Relaxed structures from a DFT study of gaseous NiF3; name: nickel trifluoride

They can include metastable forms and fragments. An ion may have rearranged or come apart. Learned potentials proposed many of the starting structures.

The neutral form of NiF3 (3 F and 1 Ni atoms, quartet), relaxed in ωB97X-D3(BJ):
4
pbc="F F F"
Ni 0.004 0.011 -0.024
F 0.349 1.04 -1.349
F 1.188 -0.332 1.181
F -1.541 -0.719 0.192

The cation of NiF3 (3 F and 1 Ni atoms, charge +1, quintet), relaxed in ωB97X-D3(BJ):
4
pbc="F F F"
Ni -0.026 -0.442 0.184
F 0.09 1.619 -0.667
F 1.564 -0.783 -0.058
F -1.628 -0.393 0.542

The anion of NiF3 (3 F and 1 Ni atoms, charge -1, triplet), relaxed in ωB97X-D3(BJ):
4
pbc="F F F"
Ni -0.045 0.124 0.086
F 0.356 1.044 -1.447
F 1.321 -0.382 1.196
F -1.633 -0.787 0.166
